Relaxed structures from a DFT study of the asymmetric 45.0° tilt grain boundary about [110], (-2 2 7)/(-5 5 3) in bcc Mo

They can include metastable forms and reference structures, such as a clean host or a free molecule. Learned potentials proposed many of the starting structures, and made any amorphous part.

A form of the boundary (Mo494), relaxed in r2SCAN:
494
Lattice="8.9117 0 0.002 2.2279 16.9668 -0.01 2.2247 0.625 51.6106" pbc="T T T"
Mo 2.228 0 0
Mo 6.684 0 0.01
Mo 2.228 12.199 0.201
Mo 6.684 12.199 0.201
Mo 4.456 7.446 0.422
Mo 8.911 7.446 0.422
Mo 2.228 2.682 0.628
Mo 6.684 2.682 0.628
Mo 2.228 14.882 0.824
Mo 6.684 14.882 0.824
Mo 4.456 10.12 1.037
Mo 8.912 10.12 1.037
Mo 2.228 5.362 1.251
Mo 6.684 5.362 1.251
Mo 4.456 0.6 1.455
Mo 8.912 0.6 1.455
Mo 4.456 12.797 1.659
Mo 8.912 12.797 1.659
Mo 2.228 8.039 1.872
Mo 6.684 8.039 1.872
Mo 4.456 3.283 2.087
Mo 8.912 3.283 2.087
Mo 4.456 15.487 2.282
Mo 8.912 15.487 2.282
Mo 2.228 10.713 2.489
Mo 6.684 10.713 2.489
Mo 4.456 5.962 2.71
Mo 8.912 5.962 2.71
Mo 2.228 1.203 2.918
Mo 6.684 1.203 2.918
Mo 2.228 13.396 3.104
Mo 6.684 13.396 3.104
Mo 4.456 8.639 3.337
Mo 8.912 8.639 3.337
Mo 2.228 3.879 3.541
Mo 6.684 3.879 3.541
Mo 6.684 16.083 3.731
Mo 11.14 16.083 3.731
Mo 4.456 11.307 3.943
Mo 8.912 11.307 3.943
Mo 2.228 6.557 4.166
Mo 6.684 6.557 4.166
Mo 4.456 1.801 4.364
Mo 8.912 1.801 4.364
Mo 4.456 13.993 4.563
Mo 8.912 13.993 4.563
Mo 2.228 9.229 4.791
Mo 6.684 9.229 4.791
Mo 4.456 4.478 4.997
Mo 8.912 4.478 4.997
Mo 4.456 16.696 5.196
Mo 8.912 16.696 5.196
Mo 2.228 11.894 5.386
Mo 6.684 11.894 5.386
Mo 4.456 7.146 5.628
Mo 8.912 7.146 5.628
Mo 2.228 2.415 5.848
Mo 6.684 2.415 5.848
Mo 2.228 14.583 5.996
Mo 6.684 14.583 5.996
Mo 4.456 9.829 6.275
Mo 8.912 9.829 6.275
Mo 2.228 5.072 6.45
Mo 6.684 5.072 6.45
Mo 4.456 0.332 6.645
Mo 8.912 0.332 6.645
Mo 4.456 12.477 6.826
Mo 8.911 12.477 6.826
Mo 2.228 7.736 7.072
Mo 6.684 7.736 7.072
Mo 4.455 3 7.282
Mo 8.911 3 7.282
Mo 4.456 15.202 7.438
Mo 8.911 15.202 7.437
Mo 2.228 10.408 7.734
Mo 6.683 10.408 7.734
Mo 4.456 5.656 7.914
Mo 8.912 5.656 7.914
Mo 2.227 0.937 8.138
Mo 6.683 0.937 8.138
Mo 2.227 13.041 8.247
Mo 6.683 13.041 8.247
Mo 4.456 8.33 8.53
Mo 8.912 8.33 8.531
Mo 2.228 3.606 8.8
Mo 6.684 3.606 8.8
Mo 6.683 15.836 8.834
Mo 11.139 15.836 8.834
Mo 2.228 6.238 9.344
Mo 6.684 6.237 9.344
Mo 4.455 11.003 9.256
Mo 8.911 11.003 9.256
Mo 4.455 1.595 9.558
Mo 8.911 1.595 9.558
Mo 4.454 13.667 9.605
Mo 8.91 13.667 9.605
Mo 2.228 8.924 9.968
Mo 6.683 8.924 9.968
Mo 4.456 4.215 10.202
Mo 8.912 4.215 10.202
Mo 4.455 16.39 10.402
Mo 8.911 16.39 10.402
Mo 4.456 6.771 10.814
Mo 8.912 6.771 10.814
Mo 2.227 11.563 10.778
Mo 6.683 11.563 10.778
Mo 6.683 14.219 10.878
Mo 11.138 14.219 10.878
Mo 2.227 2.161 11.203
Mo 6.683 2.161 11.203
Mo 4.456 9.379 11.459
Mo 8.912 9.379 11.459
Mo 4.455 0.147 11.589
Mo 8.911 0.147 11.589
Mo 2.228 7.293 12.065
Mo 6.684 7.293 12.065
Mo 4.457 13.592 12.279
Mo 8.913 13.592 12.279
Mo 4.457 3.06 12.44
Mo 8.913 3.06 12.44
Mo 2.229 4.703 12.9
Mo 6.685 4.703 12.9
Mo 2.23 9.883 12.889
Mo 6.685 9.883 12.889
Mo 6.686 15.111 13.136
Mo 11.141 15.111 13.136
Mo 4.457 16.582 13.416
Mo 8.913 16.582 13.416
Mo 4.458 11.301 13.517
Mo 8.914 11.301 13.517
Mo 4.457 6.09 13.603
Mo 8.913 6.09 13.603
Mo 4.458 1.028 14.067
Mo 8.914 1.028 14.067
Mo 6.686 12.698 14.126
Mo 11.142 12.698 14.126
Mo 2.23 2.452 14.523
Mo 6.686 2.452 14.523
Mo 2.231 7.567 14.487
Mo 6.687 7.567 14.487
Mo 4.459 9.017 14.932
Mo 8.915 9.017 14.932
Mo 4.459 14.181 14.893
Mo 8.914 14.181 14.893
Mo 4.458 3.904 15.127
Mo 8.914 3.904 15.127
Mo 6.686 15.655 15.54
Mo 11.142 15.655 15.54
Mo 2.231 10.474 15.609
Mo 6.687 10.474 15.609
Mo 2.23 5.277 15.751
Mo 6.686 5.277 15.751
Mo 4.459 17.121 16.076
Mo 8.914 17.121 16.076
Mo 4.458 11.887 16.215
Mo 8.914 11.887 16.215
Mo 4.459 6.739 16.409
Mo 8.915 6.739 16.409
Mo 4.458 1.591 16.649
Mo 8.914 1.591 16.649
Mo 6.687 13.331 16.891
Mo 11.142 13.331 16.891
Mo 2.23 8.165 17.032
Mo 6.686 8.165 17.032
Mo 2.231 3.03 17.235
Mo 6.686 3.03 17.235
Mo 4.458 14.775 17.51
Mo 8.914 14.775 17.51
Mo 4.459 9.601 17.658
Mo 8.915 9.601 17.657
Mo 4.458 4.459 17.827
Mo 8.914 4.459 17.827
Mo 6.686 16.242 18.135
Mo 11.142 16.242 18.135
Mo 2.23 11.04 18.274
Mo 6.686 11.04 18.274
Mo 2.231 5.886 18.477
Mo 6.687 5.886 18.477
Mo 2.231 0.722 18.709
Mo 6.687 0.722 18.709
Mo 4.459 12.479 18.924
Mo 8.915 12.479 18.924
Mo 4.459 7.321 19.089
Mo 8.915 7.321 19.089
Mo 4.459 2.17 19.313
Mo 8.915 2.17 19.313
Mo 6.686 13.923 19.551
Mo 11.142 13.923 19.551
Mo 2.231 8.759 19.724
Mo 6.687 8.759 19.724
Mo 2.231 3.598 19.917
Mo 6.687 3.598 19.917
Mo 4.459 15.375 20.168
Mo 8.915 15.375 20.168
Mo 4.459 10.193 20.345
Mo 8.915 10.193 20.345
Mo 4.459 5.034 20.545
Mo 8.915 5.034 20.545
Mo 6.687 16.82 20.771
Mo 11.143 16.82 20.771
Mo 6.687 11.634 20.979
Mo 11.143 11.634 20.979
Mo 2.232 6.467 21.158
Mo 6.687 6.467 21.158
Mo 2.231 1.3 21.377
Mo 6.687 1.3 21.377
Mo 4.459 13.073 21.594
Mo 8.915 13.073 21.594
Mo 4.459 7.906 21.789
Mo 8.915 7.906 21.789
Mo 4.46 2.736 21.988
Mo 8.915 2.736 21.988
Mo 6.687 14.518 22.218
Mo 11.143 14.518 22.218
Mo 2.231 9.338 22.404
Mo 6.687 9.338 22.404
Mo 2.232 4.174 22.608
Mo 6.688 4.174 22.608
Mo 4.459 15.959 22.827
Mo 8.915 15.959 22.827
Mo 4.46 10.781 23.033
Mo 8.916 10.781 23.033
Mo 4.46 5.61 23.22
Mo 8.916 5.61 23.22
Mo 4.46 0.437 23.441
Mo 8.916 0.437 23.441
Mo 6.687 12.218 23.648
Mo 11.143 12.218 23.648
Mo 2.232 7.051 23.845
Mo 6.688 7.051 23.845
Mo 2.232 1.875 24.048
Mo 6.688 1.875 24.048
Mo 4.46 13.662 24.271
Mo 8.916 13.662 24.271
Mo 4.46 8.485 24.461
Mo 8.916 8.485 24.461
Mo 4.46 3.317 24.668
Mo 8.916 3.317 24.668
Mo 6.688 15.1 24.882
Mo 11.143 15.1 24.882
Mo 6.688 9.927 25.092
Mo 11.144 9.927 25.092
Mo 2.232 4.753 25.28
Mo 6.688 4.753 25.28
Mo 4.46 16.543 25.502
Mo 8.916 16.543 25.502
Mo 4.46 11.363 25.704
Mo 8.916 11.363 25.704
Mo 4.46 6.196 25.907
Mo 8.916 6.196 25.907
Mo 4.46 1.016 26.108
Mo 8.916 1.016 26.108
Mo 6.688 12.807 26.331
Mo 11.144 12.807 26.331
Mo 2.232 7.633 26.519
Mo 6.688 7.633 26.519
Mo 2.233 2.459 26.728
Mo 6.688 2.459 26.728
Mo 4.46 14.243 26.943
Mo 8.916 14.243 26.943
Mo 4.46 9.074 27.149
Mo 8.916 9.074 27.149
Mo 4.46 3.898 27.339
Mo 8.916 3.898 27.339
Mo 6.688 15.685 27.562
Mo 11.144 15.685 27.562
Mo 6.688 10.509 27.765
Mo 11.144 10.509 27.765
Mo 2.233 5.341 27.963
Mo 6.689 5.341 27.963
Mo 4.46 17.123 28.169
Mo 8.916 17.123 28.169
Mo 4.46 11.95 28.39
Mo 8.916 11.95 28.39
Mo 4.461 6.779 28.578
Mo 8.916 6.779 28.578
Mo 4.461 1.601 28.784
Mo 8.917 1.601 28.784
Mo 6.688 13.385 29.003
Mo 11.144 13.385 29.003
Mo 6.689 8.221 29.206
Mo 11.145 8.221 29.206
Mo 2.233 3.042 29.392
Mo 6.689 3.042 29.392
Mo 4.461 14.824 29.623
Mo 8.917 14.824 29.623
Mo 4.461 9.654 29.821
Mo 8.917 9.654 29.821
Mo 4.461 4.487 30.016
Mo 8.917 4.487 30.016
Mo 6.689 16.26 30.233
Mo 11.145 16.26 30.233
Mo 6.689 11.092 30.452
Mo 11.145 11.092 30.452
Mo 2.233 5.926 30.631
Mo 6.689 5.926 30.631
Mo 2.233 0.739 30.84
Mo 6.689 0.739 30.84
Mo 4.461 12.525 31.066
Mo 8.917 12.525 31.066
Mo 4.461 7.367 31.265
Mo 8.917 7.367 31.265
Mo 4.462 2.185 31.442
Mo 8.917 2.185 31.442
Mo 6.689 13.962 31.693
Mo 11.145 13.962 31.693
Mo 6.689 8.801 31.887
Mo 11.145 8.801 31.887
Mo 2.234 3.637 32.06
Mo 6.69 3.637 32.06
Mo 4.461 15.39 32.297
Mo 8.917 15.39 32.297
Mo 4.461 10.238 32.521
Mo 8.917 10.238 32.521
Mo 4.461 5.08 32.686
Mo 8.917 5.08 32.686
Mo 6.69 16.838 32.902
Mo 11.145 16.838 32.902
Mo 6.689 11.674 33.134
Mo 11.145 11.674 33.134
Mo 6.69 6.52 33.336
Mo 11.146 6.52 33.336
Mo 2.234 1.318 33.476
Mo 6.69 1.318 33.476
Mo 4.462 13.1 33.784
Mo 8.918 13.1 33.784
Mo 4.461 7.958 33.953
Mo 8.917 7.958 33.953
Mo 4.462 2.784 34.101
Mo 8.918 2.784 34.101
Mo 6.69 14.53 34.375
Mo 11.146 14.53 34.375
Mo 6.69 9.395 34.578
Mo 11.146 9.395 34.579
Mo 2.234 4.229 34.72
Mo 6.69 4.229 34.72
Mo 4.462 15.968 34.961
Mo 8.918 15.968 34.961
Mo 4.461 10.821 35.201
Mo 8.917 10.821 35.201
Mo 4.462 5.673 35.395
Mo 8.918 5.673 35.395
Mo 4.462 0.439 35.535
Mo 8.918 0.439 35.535
Mo 6.69 12.283 35.859
Mo 11.146 12.283 35.859
Mo 6.689 7.086 36.001
Mo 11.145 7.086 36.001
Mo 2.234 1.905 36.07
Mo 6.69 1.905 36.07
Mo 4.462 13.656 36.484
Mo 8.918 13.656 36.484
Mo 4.462 3.379 36.717
Mo 8.917 3.379 36.717
Mo 4.461 8.543 36.679
Mo 8.917 8.543 36.679
Mo 6.689 9.993 37.124
Mo 11.145 9.993 37.124
Mo 6.69 15.108 37.087
Mo 11.146 15.108 37.087
Mo 2.234 4.862 37.484
Mo 6.69 4.862 37.484
Mo 4.462 16.532 37.543
Mo 8.918 16.532 37.543
Mo 4.463 11.47 38.007
Mo 8.919 11.47 38.007
Mo 4.462 6.259 38.093
Mo 8.918 6.259 38.093
Mo 4.463 0.978 38.194
Mo 8.919 0.978 38.194
Mo 2.235 2.449 38.474
Mo 6.691 2.449 38.474
Mo 6.691 7.676 38.721
Mo 11.147 7.676 38.721
Mo 6.691 12.856 38.711
Mo 11.147 12.856 38.71
Mo 4.463 14.5 39.17
Mo 8.919 14.5 39.17
Mo 4.463 3.968 39.331
Mo 8.919 3.968 39.331
Mo 6.692 10.267 39.545
Mo 11.148 10.267 39.545
Mo 4.465 17.412 40.021
Mo 8.921 17.412 40.021
Mo 4.464 8.18 40.152
Mo 8.92 8.18 40.152
Mo 6.693 15.399 40.407
Mo 11.149 15.399 40.407
Mo 2.238 3.34 40.733
Mo 6.693 3.34 40.733
Mo 6.693 5.997 40.833
Mo 11.149 5.997 40.833
Mo 4.464 10.789 40.797
Mo 8.92 10.789 40.797
Mo 4.465 1.169 41.209
Mo 8.921 1.169 41.208
Mo 4.464 13.344 41.408
Mo 8.92 13.344 41.408
Mo 6.693 8.636 41.642
Mo 11.148 8.636 41.642
Mo 4.466 3.893 42.006
Mo 8.922 3.893 42.006
Mo 4.465 15.965 42.052
Mo 8.921 15.965 42.052
Mo 6.692 11.322 42.267
Mo 11.148 11.322 42.267
Mo 4.465 6.556 42.354
Mo 8.921 6.556 42.354
Mo 2.237 1.724 42.777
Mo 6.693 1.724 42.777
Mo 6.693 13.953 42.81
Mo 11.148 13.953 42.81
Mo 4.465 9.23 43.08
Mo 8.92 9.229 43.08
Mo 6.693 4.519 43.363
Mo 11.149 4.519 43.363
Mo 6.693 16.622 43.472
Mo 11.149 16.622 43.472
Mo 4.465 11.903 43.696
Mo 8.92 11.903 43.696
Mo 6.693 7.152 43.876
Mo 11.149 7.152 43.876
Mo 4.465 2.358 44.173
Mo 8.921 2.358 44.173
Mo 4.465 14.559 44.328
Mo 8.921 14.56 44.328
Mo 6.692 9.824 44.538
Mo 11.148 9.824 44.538
Mo 4.465 5.083 44.785
Mo 8.92 5.083 44.785
Mo 4.464 17.228 44.965
Mo 8.92 17.228 44.965
Mo 6.692 12.488 45.16
Mo 11.148 12.488 45.16
Mo 4.464 7.731 45.335
Mo 8.92 7.731 45.336
Mo 6.692 2.976 45.614
Mo 11.148 2.976 45.614
Mo 6.692 15.145 45.763
Mo 11.148 15.145 45.763
Mo 4.464 10.413 45.982
Mo 8.92 10.413 45.982
Mo 6.692 5.666 46.224
Mo 11.148 5.666 46.224
Mo 4.464 0.864 46.415
Mo 8.92 0.864 46.415
Mo 4.464 13.082 46.614
Mo 8.92 13.082 46.614
Mo 6.692 8.331 46.82
Mo 11.148 8.331 46.82
Mo 4.464 3.567 47.048
Mo 8.92 3.567 47.048
Mo 4.464 15.758 47.246
Mo 8.92 15.758 47.246
Mo 6.692 11.003 47.445
Mo 11.148 11.003 47.445
Mo 4.464 6.253 47.668
Mo 8.92 6.253 47.668
Mo 2.236 1.476 47.88
Mo 6.692 1.476 47.88
Mo 6.692 13.681 48.069
Mo 11.148 13.681 48.069
Mo 4.464 8.921 48.274
Mo 8.92 8.921 48.274
Mo 6.692 4.164 48.507
Mo 11.148 4.164 48.507
Mo 6.692 16.357 48.693
Mo 11.148 16.357 48.693
Mo 4.464 11.597 48.9
Mo 8.92 11.597 48.9
Mo 6.692 6.847 49.121
Mo 11.148 6.847 49.121
Mo 4.464 2.073 49.328
Mo 8.92 2.073 49.328
Mo 4.464 14.277 49.524
Mo 8.92 14.277 49.524
Mo 6.692 9.52 49.738
Mo 11.148 9.52 49.738
Mo 4.464 4.763 49.951
Mo 8.92 4.763 49.951
Mo 4.464 16.959 50.156
Mo 8.92 16.959 50.156
Mo 6.692 12.198 50.36
Mo 11.148 12.198 50.36
Mo 4.464 7.44 50.573
Mo 8.92 7.44 50.573
Mo 6.692 2.678 50.786
Mo 11.148 2.678 50.786
Mo 6.692 14.878 50.983
Mo 11.148 14.878 50.983
Mo 4.465 10.114 51.189
Mo 8.92 10.114 51.189
Mo 6.692 5.361 51.41
Mo 11.148 5.361 51.41
